Relaxed structures from a DFT study of atomic H adsorbed on Mo(321) precovered with 10.8 H per nm²

They can include metastable forms and reference structures, such as a clean host or a free molecule. Learned potentials proposed many of the starting structures, and made any amorphous part.

A slab (H18Mo99), relaxed in rev-vdW-DF2 with the first 45 atoms held:
117
Lattice="13.6343 0 0 -5.9991 12.2436 0 0 0 22.5" pbc="T T F"
Mo 0 0 6
Mo 2.363 1.36 6
Mo 4.727 2.721 6
Mo 7.09 4.081 6
Mo 9.453 5.442 6
Mo -1.818 6.802 6
Mo 0.545 8.162 6
Mo 2.909 9.523 6
Mo 5.272 10.883 6
Mo 9.271 0.291 6.841
Mo 11.635 1.652 6.841
Mo 0.364 3.012 6.841
Mo 2.727 4.373 6.841
Mo 5.09 5.733 6.841
Mo 7.453 7.093 6.841
Mo -3.818 8.454 6.841
Mo -1.454 9.814 6.841
Mo 0.909 11.175 6.841
Mo 4.908 0.583 7.683
Mo 7.272 1.943 7.683
Mo 9.635 3.304 7.683
Mo -1.636 4.664 7.683
Mo 0.727 6.025 7.683
Mo 3.09 7.385 7.683
Mo 5.454 8.745 7.683
Mo 7.817 10.106 7.683
Mo -3.454 11.466 7.683
Mo 0.545 0.875 8.525
Mo 2.909 2.235 8.525
Mo 5.272 3.595 8.525
Mo 7.635 4.956 8.525
Mo 9.998 6.316 8.525
Mo -1.272 7.677 8.525
Mo 1.091 9.037 8.525
Mo 3.454 10.397 8.525
Mo 5.817 11.758 8.525
Mo 9.817 1.166 9.366
Mo 12.18 2.526 9.366
Mo 0.909 3.887 9.366
Mo 3.272 5.247 9.366
Mo 5.636 6.608 9.366
Mo 7.999 7.968 9.366
Mo -3.272 9.328 9.366
Mo -0.909 10.689 9.366
Mo 1.454 12.049 9.366
Mo 3.086 0.113 10.221
Mo 5.449 1.474 10.221
Mo 7.812 2.834 10.222
Mo 10.176 4.195 10.221
Mo -1.095 5.555 10.221
Mo 1.268 6.915 10.221
Mo 3.631 8.276 10.221
Mo 5.994 9.636 10.221
Mo -5.277 10.996 10.221
Mo 12.382 0.42 11.067
Mo 1.111 1.781 11.067
Mo 3.474 3.142 11.067
Mo 5.838 4.502 11.067
Mo 8.201 5.862 11.067
Mo -3.071 7.223 11.067
Mo -0.707 8.583 11.067
Mo 1.657 9.943 11.067
Mo 4.019 11.304 11.067
Mo 7.998 0.687 11.875
Mo 10.361 2.048 11.875
Mo -0.909 3.408 11.875
Mo 1.453 4.769 11.875
Mo 3.817 6.129 11.875
Mo 6.18 7.489 11.875
Mo 8.543 8.85 11.874
Mo -2.728 10.211 11.875
Mo -0.364 11.57 11.875
Mo 3.676 0.914 12.775
Mo 6.04 2.274 12.774
Mo 8.404 3.634 12.775
Mo 10.767 4.995 12.774
Mo -0.504 6.355 12.775
Mo 1.859 7.716 12.774
Mo 4.222 9.075 12.775
Mo 6.585 10.436 12.774
Mo -4.685 11.797 12.774
Mo 12.86 1.261 13.502
Mo 1.589 2.622 13.502
Mo 3.951 3.982 13.502
Mo 6.316 5.343 13.502
Mo 8.679 6.702 13.502
Mo -2.594 8.063 13.502
Mo -0.229 9.424 13.502
Mo 2.134 10.784 13.503
Mo 4.497 12.144 13.502
Mo 6.181 0.119 14.332
H 0.96 0.874 14.259
Mo 8.544 1.479 14.332
H 3.323 2.235 14.259
Mo 10.908 2.839 14.332
H 5.685 3.595 14.258
Mo -0.363 4.2 14.332
H 8.049 4.954 14.259
Mo 2 5.559 14.332
H 10.413 6.315 14.259
Mo 4.363 6.922 14.332
H -0.859 7.677 14.26
Mo 6.726 8.281 14.331
H 1.504 9.036 14.259
Mo -4.543 9.64 14.332
H 3.868 10.396 14.259
Mo -2.181 11.002 14.332
H 6.232 11.758 14.259
H 7.287 0.958 15.635
H 9.651 2.317 15.635
H -1.621 3.678 15.635
H 0.744 5.036 15.636
H 3.108 6.399 15.635
H 5.468 7.759 15.635
H 7.833 9.118 15.635
H -3.44 10.482 15.635
H -1.076 11.842 15.636

A slab (H18Mo99), relaxed in rev-vdW-DF2 with the first 45 atoms held:
117
Lattice="13.6343 0 0 -5.9991 12.2436 0 0 0 22.5" pbc="T T F"
Mo 0 0 6
Mo 2.363 1.36 6
Mo 4.727 2.721 6
Mo 7.09 4.081 6
Mo 9.453 5.442 6
Mo -1.818 6.802 6
Mo 0.545 8.162 6
Mo 2.909 9.523 6
Mo 5.272 10.883 6
Mo 9.271 0.291 6.841
Mo 11.635 1.652 6.841
Mo 0.364 3.012 6.841
Mo 2.727 4.373 6.841
Mo 5.09 5.733 6.841
Mo 7.453 7.093 6.841
Mo -3.818 8.454 6.841
Mo -1.454 9.814 6.841
Mo 0.909 11.175 6.841
Mo 4.908 0.583 7.683
Mo 7.272 1.943 7.683
Mo 9.635 3.304 7.683
Mo -1.636 4.664 7.683
Mo 0.727 6.025 7.683
Mo 3.09 7.385 7.683
Mo 5.454 8.745 7.683
Mo 7.817 10.106 7.683
Mo -3.454 11.466 7.683
Mo 0.545 0.875 8.525
Mo 2.909 2.235 8.525
Mo 5.272 3.595 8.525
Mo 7.635 4.956 8.525
Mo 9.998 6.316 8.525
Mo -1.272 7.677 8.525
Mo 1.091 9.037 8.525
Mo 3.454 10.397 8.525
Mo 5.817 11.758 8.525
Mo 9.817 1.166 9.366
Mo 12.18 2.526 9.366
Mo 0.909 3.887 9.366
Mo 3.272 5.247 9.366
Mo 5.636 6.608 9.366
Mo 7.999 7.968 9.366
Mo -3.272 9.328 9.366
Mo -0.909 10.689 9.366
Mo 1.454 12.049 9.366
Mo 3.087 0.117 10.222
Mo 5.446 1.475 10.222
Mo 7.811 2.834 10.222
Mo 10.175 4.198 10.222
Mo -1.095 5.554 10.221
Mo 1.269 6.914 10.218
Mo 3.634 8.273 10.22
Mo 5.995 9.637 10.22
Mo -5.272 10.995 10.22
Mo 12.379 0.424 11.064
Mo 1.113 1.783 11.066
Mo 3.473 3.142 11.068
Mo 5.836 4.502 11.068
Mo 8.199 5.863 11.068
Mo -3.068 7.229 11.069
Mo -0.7 8.574 11.061
Mo 1.658 9.938 11.062
Mo 4.017 11.305 11.066
Mo 7.993 0.689 11.879
Mo 10.358 2.047 11.877
Mo -0.912 3.411 11.873
Mo 1.455 4.771 11.876
Mo 3.819 6.128 11.873
Mo 6.184 7.492 11.875
Mo 8.545 8.855 11.877
Mo -2.711 10.223 11.903
Mo -0.358 11.565 11.866
Mo 3.681 0.911 12.784
Mo 6.043 2.286 12.773
Mo 8.399 3.636 12.772
Mo 10.765 4.997 12.772
Mo -0.504 6.358 12.774
Mo 1.861 7.72 12.776
Mo 4.229 9.076 12.774
Mo 6.588 10.441 12.772
Mo -4.697 11.821 12.764
Mo 12.855 1.268 13.5
Mo 1.585 2.63 13.501
Mo 3.951 3.983 13.503
Mo 6.315 5.346 13.505
Mo 8.676 6.701 13.504
Mo -2.592 8.05 13.505
Mo -0.2 9.406 13.541
Mo 2.165 10.781 13.492
Mo 4.51 12.146 13.496
Mo 6.221 0.09 14.319
H 0.954 0.878 14.255
Mo 8.53 1.479 14.33
H 3.322 2.234 14.259
Mo 10.898 2.847 14.329
H 5.685 3.598 14.261
Mo -0.363 4.206 14.331
H 8.051 4.956 14.259
Mo 2.001 5.562 14.333
H 10.405 6.312 14.269
Mo 4.367 6.92 14.332
H -0.853 7.668 14.268
Mo 6.727 8.282 14.333
H 1.538 9.02 14.269
Mo -4.548 9.637 14.326
H 3.884 10.39 14.263
Mo -2.199 10.983 14.28
H 6.236 11.758 14.261
H -0.523 10.672 15.181
H 7.25 1.004 15.634
H 9.642 2.308 15.63
H -1.621 3.675 15.632
H 0.74 5.047 15.637
H 3.111 6.396 15.636
H 5.47 7.76 15.638
H 7.851 9.103 15.639
H -3.472 10.547 15.603

A slab (H18Mo99), relaxed in rev-vdW-DF2 with the first 45 atoms held:
117
Lattice="13.6343 0 0 -5.9991 12.2436 0 0 0 22.5" pbc="T T F"
Mo 0 0 6
Mo 2.363 1.36 6
Mo 4.727 2.721 6
Mo 7.09 4.081 6
Mo 9.453 5.442 6
Mo -1.818 6.802 6
Mo 0.545 8.162 6
Mo 2.909 9.523 6
Mo 5.272 10.883 6
Mo 9.271 0.291 6.841
Mo 11.635 1.652 6.841
Mo 0.364 3.012 6.841
Mo 2.727 4.373 6.841
Mo 5.09 5.733 6.841
Mo 7.453 7.093 6.841
Mo -3.818 8.454 6.841
Mo -1.454 9.814 6.841
Mo 0.909 11.175 6.841
Mo 4.908 0.583 7.683
Mo 7.272 1.943 7.683
Mo 9.635 3.304 7.683
Mo -1.636 4.664 7.683
Mo 0.727 6.025 7.683
Mo 3.09 7.385 7.683
Mo 5.454 8.745 7.683
Mo 7.817 10.106 7.683
Mo -3.454 11.466 7.683
Mo 0.545 0.875 8.525
Mo 2.909 2.235 8.525
Mo 5.272 3.595 8.525
Mo 7.635 4.956 8.525
Mo 9.998 6.316 8.525
Mo -1.272 7.677 8.525
Mo 1.091 9.037 8.525
Mo 3.454 10.397 8.525
Mo 5.817 11.758 8.525
Mo 9.817 1.166 9.366
Mo 12.18 2.526 9.366
Mo 0.909 3.887 9.366
Mo 3.272 5.247 9.366
Mo 5.636 6.608 9.366
Mo 7.999 7.968 9.366
Mo -3.272 9.328 9.366
Mo -0.909 10.689 9.366
Mo 1.454 12.049 9.366
Mo 3.081 0.112 10.216
Mo 5.45 1.474 10.214
Mo 7.813 2.834 10.222
Mo 10.18 4.194 10.225
Mo -1.095 5.555 10.225
Mo 1.268 6.916 10.22
Mo 3.631 8.275 10.223
Mo 5.99 9.636 10.224
Mo -5.281 10.992 10.22
Mo 12.381 0.421 11.069
Mo 1.105 1.773 11.056
Mo 3.475 3.137 11.065
Mo 5.835 4.5 11.065
Mo 8.198 5.862 11.066
Mo -3.073 7.221 11.068
Mo -0.708 8.584 11.068
Mo 1.658 9.943 11.07
Mo 4.019 11.305 11.068
Mo 7.991 0.69 11.875
Mo 10.362 2.05 11.879
Mo -0.901 3.405 11.887
Mo 1.454 4.769 11.875
Mo 3.817 6.122 11.883
Mo 6.179 7.488 11.876
Mo 8.54 8.852 11.876
Mo -2.732 10.205 11.873
Mo -0.369 11.572 11.873
Mo 3.676 0.921 12.746
Mo 6.009 2.278 12.782
Mo 8.396 3.634 12.772
Mo 10.768 5.001 12.774
Mo -0.506 6.366 12.775
Mo 1.843 7.729 12.779
Mo 4.215 9.074 12.78
Mo 6.585 10.44 12.773
Mo -4.682 11.81 12.775
Mo 12.865 1.271 13.512
Mo 1.609 2.605 13.508
Mo 3.952 3.975 13.492
Mo 6.311 5.343 13.503
Mo 8.675 6.701 13.503
Mo -2.597 8.069 13.501
Mo -0.233 9.431 13.504
Mo 2.136 10.786 13.5
Mo 4.497 12.146 13.501
Mo 6.157 0.133 14.326
H 0.965 0.878 14.278
Mo 8.533 1.48 14.328
Mo 10.891 2.838 14.335
H 5.679 3.593 14.271
Mo -0.397 4.199 14.334
H 8.045 4.956 14.258
Mo 1.987 5.544 14.336
H 10.409 6.318 14.259
Mo 4.346 6.942 14.33
H -0.865 7.685 14.258
Mo 6.721 8.275 14.334
H 1.497 9.042 14.265
Mo -4.552 9.643 14.331
H 3.867 10.406 14.262
Mo -2.194 11.02 14.323
H 6.233 11.76 14.256
H 2.667 3.633 14.87
H 7.287 0.934 15.632
H 9.635 2.318 15.637
H -1.659 3.713 15.638
H 0.666 5.141 15.611
H 3.032 6.495 15.608
H 5.487 7.722 15.643
H 7.821 9.127 15.634
H -3.459 10.506 15.626
H -1.109 11.876 15.628

A slab (H18Mo99), relaxed in rev-vdW-DF2 with the first 45 atoms held:
117
Lattice="13.6343 0 0 -5.9991 12.2436 0 0 0 22.5" pbc="T T F"
Mo 0 0 6
Mo 2.363 1.36 6
Mo 4.727 2.721 6
Mo 7.09 4.081 6
Mo 9.453 5.442 6
Mo -1.818 6.802 6
Mo 0.545 8.162 6
Mo 2.909 9.523 6
Mo 5.272 10.883 6
Mo 9.271 0.291 6.841
Mo 11.635 1.652 6.841
Mo 0.364 3.012 6.841
Mo 2.727 4.373 6.841
Mo 5.09 5.733 6.841
Mo 7.453 7.093 6.841
Mo -3.818 8.454 6.841
Mo -1.454 9.814 6.841
Mo 0.909 11.175 6.841
Mo 4.908 0.583 7.683
Mo 7.272 1.943 7.683
Mo 9.635 3.304 7.683
Mo -1.636 4.664 7.683
Mo 0.727 6.025 7.683
Mo 3.09 7.385 7.683
Mo 5.454 8.745 7.683
Mo 7.817 10.106 7.683
Mo -3.454 11.466 7.683
Mo 0.545 0.875 8.525
Mo 2.909 2.235 8.525
Mo 5.272 3.595 8.525
Mo 7.635 4.956 8.525
Mo 9.998 6.316 8.525
Mo -1.272 7.677 8.525
Mo 1.091 9.037 8.525
Mo 3.454 10.397 8.525
Mo 5.817 11.758 8.525
Mo 9.817 1.166 9.366
Mo 12.18 2.526 9.366
Mo 0.909 3.887 9.366
Mo 3.272 5.247 9.366
Mo 5.636 6.608 9.366
Mo 7.999 7.968 9.366
Mo -3.272 9.328 9.366
Mo -0.909 10.689 9.366
Mo 1.454 12.049 9.366
Mo 3.083 0.114 10.223
Mo 5.448 1.477 10.223
Mo 7.813 2.837 10.222
Mo 10.178 4.193 10.219
Mo -1.092 5.551 10.217
Mo 1.271 6.914 10.218
Mo 3.636 8.276 10.217
Mo 6 9.639 10.22
Mo -5.278 11.001 10.226
Mo 12.384 0.421 11.068
Mo 1.109 1.78 11.069
Mo 3.472 3.141 11.068
Mo 5.838 4.51 11.07
Mo 8.209 5.862 11.067
Mo -3.063 7.21 11.062
Mo -0.707 8.579 11.06
Mo 1.65 9.948 11.061
Mo 4.019 11.309 11.062
Mo 7.995 0.69 11.874
Mo 10.361 2.052 11.874
Mo -0.906 3.408 11.875
Mo 1.458 4.769 11.873
Mo 3.819 6.135 11.875
Mo 6.194 7.508 11.905
Mo 8.566 8.857 11.897
Mo -2.723 10.208 11.867
Mo -0.37 11.574 11.88
Mo 3.677 0.926 12.773
Mo 6.036 2.28 12.77
Mo 8.403 3.642 12.773
Mo 10.769 5.002 12.777
Mo -0.495 6.358 12.774
Mo 1.869 7.72 12.77
Mo 4.21 9.107 12.755
Mo 6.577 10.453 12.782
Mo -4.674 11.803 12.79
Mo 12.855 1.268 13.504
Mo 1.588 2.622 13.506
Mo 3.948 3.981 13.506
Mo 6.311 5.33 13.507
Mo 8.701 6.674 13.543
Mo -2.525 8.042 13.526
Mo -0.187 9.426 13.487
Mo 2.143 10.794 13.495
Mo 4.488 12.159 13.5
Mo 6.167 0.134 14.326
H 0.958 0.877 14.265
Mo 8.54 1.495 14.329
H 3.324 2.237 14.263
Mo 10.91 2.849 14.333
H 5.68 3.594 14.269
Mo -0.359 4.2 14.333
H 8.044 4.948 14.281
Mo 2.001 5.557 14.332
H 10.447 6.296 14.274
Mo 4.351 6.91 14.326
H -0.805 7.654 14.273
Mo 6.684 8.264 14.274
H 1.524 9.032 14.264
Mo -4.515 9.6 14.259
H 3.866 10.402 14.256
Mo -2.142 10.979 14.319
H 6.225 11.762 14.259
H 8.358 7.984 15.17
H -2.867 9.329 15.194
H 7.285 0.948 15.63
H 9.649 2.326 15.636
H -1.619 3.685 15.638
H 0.748 5.033 15.64
H 3.125 6.369 15.645
H 5.419 7.838 15.6
H -1.113 11.894 15.628

A slab (H19Mo99), relaxed in rev-vdW-DF2 with the first 45 atoms held:
118
Lattice="13.6343 0 0 -5.9991 12.2436 0 0 0 22.5" pbc="T T F"
Mo 0 0 6
Mo 2.363 1.36 6
Mo 4.727 2.721 6
Mo 7.09 4.081 6
Mo 9.453 5.442 6
Mo -1.818 6.802 6
Mo 0.545 8.162 6
Mo 2.909 9.523 6
Mo 5.272 10.883 6
Mo 9.271 0.291 6.841
Mo 11.635 1.652 6.841
Mo 0.364 3.012 6.841
Mo 2.727 4.373 6.841
Mo 5.09 5.733 6.841
Mo 7.453 7.093 6.841
Mo -3.818 8.454 6.841
Mo -1.454 9.814 6.841
Mo 0.909 11.175 6.841
Mo 4.908 0.583 7.683
Mo 7.272 1.943 7.683
Mo 9.635 3.304 7.683
Mo -1.636 4.664 7.683
Mo 0.727 6.025 7.683
Mo 3.09 7.385 7.683
Mo 5.454 8.745 7.683
Mo 7.817 10.106 7.683
Mo -3.454 11.466 7.683
Mo 0.545 0.875 8.525
Mo 2.909 2.235 8.525
Mo 5.272 3.595 8.525
Mo 7.635 4.956 8.525
Mo 9.998 6.316 8.525
Mo -1.272 7.677 8.525
Mo 1.091 9.037 8.525
Mo 3.454 10.397 8.525
Mo 5.817 11.758 8.525
Mo 9.817 1.166 9.366
Mo 12.18 2.526 9.366
Mo 0.909 3.887 9.366
Mo 3.272 5.247 9.366
Mo 5.636 6.608 9.366
Mo 7.999 7.968 9.366
Mo -3.272 9.328 9.366
Mo -0.909 10.689 9.366
Mo 1.454 12.049 9.366
Mo 3.085 0.111 10.213
Mo 5.452 1.472 10.217
Mo 7.815 2.836 10.219
Mo 10.183 4.195 10.222
Mo -1.094 5.559 10.226
Mo 1.265 6.917 10.224
Mo 3.629 8.274 10.221
Mo 5.991 9.638 10.219
Mo -5.277 10.995 10.218
Mo 12.383 0.425 11.067
Mo 1.117 1.77 11.055
Mo 3.475 3.133 11.063
Mo 5.835 4.502 11.064
Mo 8.199 5.865 11.065
Mo -3.064 7.224 11.068
Mo -0.708 8.582 11.072
Mo 1.655 9.948 11.068
Mo 4.019 11.306 11.066
Mo 8.002 0.691 11.873
Mo 10.364 2.052 11.879
Mo -0.894 3.416 11.906
Mo 1.461 4.764 11.867
Mo 3.816 6.126 11.882
Mo 6.174 7.486 11.877
Mo 8.539 8.853 11.869
Mo -2.728 10.216 11.873
Mo -0.363 11.575 11.868
Mo 3.678 0.916 12.772
Mo 6.046 2.277 12.771
Mo 8.408 3.64 12.771
Mo 10.761 5.018 12.77
Mo -0.508 6.377 12.813
Mo 1.869 7.741 12.77
Mo 4.217 9.08 12.769
Mo 6.584 10.43 12.765
Mo -4.687 11.802 12.769
Mo 12.858 1.235 13.506
Mo 1.616 2.601 13.54
Mo 4.005 3.974 13.495
Mo 6.333 5.344 13.496
Mo 8.676 6.713 13.5
Mo -2.609 8.093 13.496
Mo -0.229 9.451 13.506
Mo 2.135 10.791 13.505
Mo 4.494 12.142 13.505
Mo 6.184 0.125 14.33
H 0.966 0.861 14.265
Mo 8.545 1.484 14.332
H 3.365 2.22 14.257
Mo 10.903 2.835 14.331
H 5.717 3.584 14.269
Mo -0.385 4.146 14.286
H 8.059 4.956 14.261
Mo 2.045 5.551 14.314
H 10.407 6.332 14.256
Mo 4.347 6.907 14.335
H -0.888 7.767 14.262
Mo 6.718 8.29 14.327
H 1.497 9.047 14.266
Mo -4.548 9.658 14.331
H 3.87 10.395 14.261
Mo -2.184 11.018 14.334
H 6.229 11.738 14.259
H 0.147 5.93 14.743
H 1.332 3.814 15.134
H 7.28 0.974 15.635
H 9.654 2.316 15.641
H -1.615 3.663 15.627
H 3.087 6.418 15.646
H 5.452 7.768 15.626
H 7.825 9.128 15.63
H -3.448 10.503 15.636
H -1.075 11.855 15.634

A slab (H19Mo99), relaxed in rev-vdW-DF2 with the first 45 atoms held:
118
Lattice="13.6343 0 0 -5.9991 12.2436 0 0 0 22.5" pbc="T T F"
Mo 0 0 6
Mo 2.363 1.36 6
Mo 4.727 2.721 6
Mo 7.09 4.081 6
Mo 9.453 5.442 6
Mo -1.818 6.802 6
Mo 0.545 8.162 6
Mo 2.909 9.523 6
Mo 5.272 10.883 6
Mo 9.271 0.291 6.841
Mo 11.635 1.652 6.841
Mo 0.364 3.012 6.841
Mo 2.727 4.373 6.841
Mo 5.09 5.733 6.841
Mo 7.453 7.093 6.841
Mo -3.818 8.454 6.841
Mo -1.454 9.814 6.841
Mo 0.909 11.175 6.841
Mo 4.908 0.583 7.683
Mo 7.272 1.943 7.683
Mo 9.635 3.304 7.683
Mo -1.636 4.664 7.683
Mo 0.727 6.025 7.683
Mo 3.09 7.385 7.683
Mo 5.454 8.745 7.683
Mo 7.817 10.106 7.683
Mo -3.454 11.466 7.683
Mo 0.545 0.875 8.525
Mo 2.909 2.235 8.525
Mo 5.272 3.595 8.525
Mo 7.635 4.956 8.525
Mo 9.998 6.316 8.525
Mo -1.272 7.677 8.525
Mo 1.091 9.037 8.525
Mo 3.454 10.397 8.525
Mo 5.817 11.758 8.525
Mo 9.817 1.166 9.366
Mo 12.18 2.526 9.366
Mo 0.909 3.887 9.366
Mo 3.272 5.247 9.366
Mo 5.636 6.608 9.366
Mo 7.999 7.968 9.366
Mo -3.272 9.328 9.366
Mo -0.909 10.689 9.366
Mo 1.454 12.049 9.366
Mo 3.085 0.111 10.213
Mo 5.452 1.472 10.217
Mo 7.815 2.836 10.219
Mo 10.183 4.195 10.222
Mo -1.094 5.559 10.226
Mo 1.265 6.917 10.224
Mo 3.629 8.274 10.221
Mo 5.991 9.638 10.219
Mo -5.277 10.995 10.218
Mo 12.383 0.425 11.067
Mo 1.117 1.77 11.055
Mo 3.475 3.133 11.063
Mo 5.835 4.502 11.064
Mo 8.199 5.865 11.065
Mo -3.063 7.224 11.068
Mo -0.708 8.582 11.072
Mo 1.656 9.948 11.068
Mo 4.019 11.306 11.066
Mo 8.002 0.691 11.874
Mo 10.364 2.052 11.879
Mo -0.894 3.416 11.906
Mo 1.461 4.764 11.867
Mo 3.816 6.126 11.882
Mo 6.174 7.486 11.877
Mo 8.539 8.853 11.869
Mo -2.728 10.216 11.873
Mo -0.363 11.575 11.868
Mo 3.678 0.916 12.772
Mo 6.046 2.277 12.771
Mo 8.408 3.64 12.771
Mo 10.762 5.018 12.77
Mo -0.508 6.377 12.813
Mo 1.869 7.741 12.77
Mo 4.217 9.08 12.769
Mo 6.584 10.43 12.765
Mo -4.687 11.802 12.769
Mo 12.858 1.235 13.506
Mo 1.616 2.601 13.54
Mo 4.005 3.974 13.495
Mo 6.333 5.344 13.496
Mo 8.676 6.712 13.5
Mo -2.609 8.093 13.496
Mo -0.229 9.451 13.506
Mo 2.135 10.791 13.505
Mo 4.494 12.142 13.505
Mo 6.184 0.125 14.33
H 0.966 0.861 14.265
Mo 8.545 1.484 14.332
H 3.365 2.22 14.257
Mo 10.904 2.835 14.331
H 5.717 3.584 14.269
Mo -0.385 4.146 14.286
H 8.059 4.956 14.261
Mo 2.045 5.551 14.314
H 10.407 6.332 14.256
Mo 4.347 6.907 14.335
H -0.888 7.767 14.262
Mo 6.718 8.29 14.327
H 1.497 9.047 14.265
Mo -4.548 9.658 14.331
H 3.87 10.395 14.261
Mo -2.184 11.018 14.334
H 6.23 11.738 14.259
H 0.147 5.93 14.743
H 1.332 3.814 15.134
H 7.28 0.974 15.635
H 9.654 2.316 15.641
H -1.615 3.663 15.627
H 3.087 6.418 15.645
H 5.452 7.768 15.626
H 7.825 9.128 15.63
H -3.448 10.503 15.636
H -1.075 11.855 15.634

A slab (H19Mo99), relaxed in rev-vdW-DF2 with the first 45 atoms held:
118
Lattice="13.6343 0 0 -5.9991 12.2436 0 0 0 22.5" pbc="T T F"
Mo 0 0 6
Mo 2.363 1.36 6
Mo 4.727 2.721 6
Mo 7.09 4.081 6
Mo 9.453 5.442 6
Mo -1.818 6.802 6
Mo 0.545 8.162 6
Mo 2.909 9.523 6
Mo 5.272 10.883 6
Mo 9.271 0.291 6.841
Mo 11.635 1.652 6.841
Mo 0.364 3.012 6.841
Mo 2.727 4.373 6.841
Mo 5.09 5.733 6.841
Mo 7.453 7.093 6.841
Mo -3.818 8.454 6.841
Mo -1.454 9.814 6.841
Mo 0.909 11.175 6.841
Mo 4.908 0.583 7.683
Mo 7.272 1.943 7.683
Mo 9.635 3.304 7.683
Mo -1.636 4.664 7.683
Mo 0.727 6.025 7.683
Mo 3.09 7.385 7.683
Mo 5.454 8.745 7.683
Mo 7.817 10.106 7.683
Mo -3.454 11.466 7.683
Mo 0.545 0.875 8.525
Mo 2.909 2.235 8.525
Mo 5.272 3.595 8.525
Mo 7.635 4.956 8.525
Mo 9.998 6.316 8.525
Mo -1.272 7.677 8.525
Mo 1.091 9.037 8.525
Mo 3.454 10.397 8.525
Mo 5.817 11.758 8.525
Mo 9.817 1.166 9.366
Mo 12.18 2.526 9.366
Mo 0.909 3.887 9.366
Mo 3.272 5.247 9.366
Mo 5.636 6.608 9.366
Mo 7.999 7.968 9.366
Mo -3.272 9.328 9.366
Mo -0.909 10.689 9.366
Mo 1.454 12.049 9.366
Mo 3.084 0.115 10.221
Mo 5.447 1.475 10.218
Mo 7.813 2.833 10.214
Mo 10.178 4.19 10.213
Mo -1.092 5.555 10.215
Mo 1.275 6.917 10.217
Mo 3.64 8.28 10.223
Mo 5.995 9.641 10.228
Mo -5.28 10.998 10.225
Mo 12.38 0.419 11.072
Mo 1.11 1.786 11.068
Mo 3.476 3.15 11.068
Mo 5.846 4.5 11.063
Mo 8.207 5.848 11.056
Mo -3.07 7.216 11.06
Mo -0.711 8.586 11.06
Mo 1.656 9.948 11.064
Mo 4.027 11.304 11.069
Mo 7.996 0.694 11.869
Mo 10.362 2.053 11.871
Mo -0.904 3.413 11.869
Mo 1.456 4.778 11.875
Mo 3.834 6.145 11.902
Mo 6.203 7.496 11.906
Mo 8.546 8.845 11.869
Mo -2.729 10.21 11.881
Mo -0.372 11.571 11.876
Mo 3.672 0.922 12.768
Mo 6.039 2.276 12.765
Mo 8.405 3.644 12.771
Mo 10.776 4.998 12.769
Mo -0.494 6.363 12.767
Mo 1.853 7.746 12.76
Mo 4.218 9.097 12.782
Mo 6.582 10.462 12.81
Mo -4.677 11.821 12.768
Mo 12.86 1.29 13.506
Mo 1.585 2.624 13.507
Mo 3.947 3.966 13.506
Mo 6.339 5.295 13.542
Mo 8.744 6.68 13.526
Mo -2.531 8.061 13.492
Mo -0.216 9.434 13.495
Mo 2.128 10.802 13.499
Mo 4.48 12.174 13.495
Mo 6.176 0.138 14.325
H 0.954 0.885 14.266
Mo 8.542 1.498 14.332
H 3.316 2.229 14.271
Mo 10.909 2.852 14.332
H 5.68 3.57 14.279
Mo -0.361 4.204 14.332
H 8.089 4.928 14.271
Mo 1.99 5.553 14.325
H 10.474 6.295 14.26
Mo 4.333 6.9 14.273
H -0.824 7.668 14.271
Mo 6.729 8.193 14.293
H 1.511 9.043 14.258
Mo -4.492 9.632 14.307
H 3.86 10.415 14.259
Mo -2.198 10.999 14.333
H 6.204 11.842 14.257
H 7.217 9.983 14.695
H 8.441 7.893 15.136
H 6.018 6.57 15.159
H 7.279 0.975 15.633
H 9.645 2.34 15.636
H -1.622 3.692 15.638
H 0.758 5.022 15.643
H 3.075 6.455 15.605
H -3.465 10.512 15.639
H -1.096 11.866 15.624
